Relaxed surfaces of ZrCo2Si2 (I4/mmm)

Miller indices refer to the conventional cell with roughly a = 3.8 Å, c = 9.6 Å. A slab's termination, or an adsorbate's site, needn't be the most stable one. Unless it was free, the lattice is the bulk crystal's, which may come from another functional.

A (001) slab with C added as an adsorbate (CCo8Si8Zr4), relaxed in RPBE with the first 12 atoms held:
21
Lattice="3.7661 3.7661 0 -3.7661 3.7661 0 0 0 23.5467" pbc="T T F"
Si -1.883 1.883 6.347
Si 1.883 1.883 6.347
Co 0 1.883 7.532
Co -1.883 3.766 7.532
Co 1.883 3.766 7.532
Co 0 5.649 7.532
Si 0 0 8.745
Si 0 3.766 8.745
Zr -1.883 1.883 9.931
Zr 1.883 1.883 9.931
Si 0 0 11.116
Si 0 3.766 11.116
Co 1.883 3.801 12.342
Co -0.025 1.887 12.381
Co -1.883 3.736 12.382
Co 0.025 5.653 12.381
Si -1.883 5.574 13.606
Si -1.883 1.914 13.775
Zr 0.184 3.678 14.593
Zr 3.583 3.678 14.593
C 1.883 2.454 15.354

A (001) slab with C added as an adsorbate (CCo8Si8Zr4), relaxed in RPBE with the first 12 atoms held:
21
Lattice="3.7661 3.7661 0 -3.7661 3.7661 0 0 0 23.5467" pbc="T T F"
Si -1.883 1.883 6.347
Si 1.883 1.883 6.347
Co 0 1.883 7.532
Co -1.883 3.766 7.532
Co 1.883 3.766 7.532
Co 0 5.649 7.532
Si 0 0 8.745
Si 0 3.766 8.745
Zr -1.883 1.883 9.931
Zr 1.883 1.883 9.931
Si 0 0 11.116
Si 0 3.766 11.116
Co -0.032 1.888 12.38
Co -1.878 3.734 12.38
Co 1.882 3.801 12.36
Co 0.035 5.648 12.36
Si 1.841 1.841 13.594
Si -1.864 1.903 13.786
Zr 3.621 3.621 14.61
Zr 0.056 3.822 14.579
C 2.17 2.17 15.371
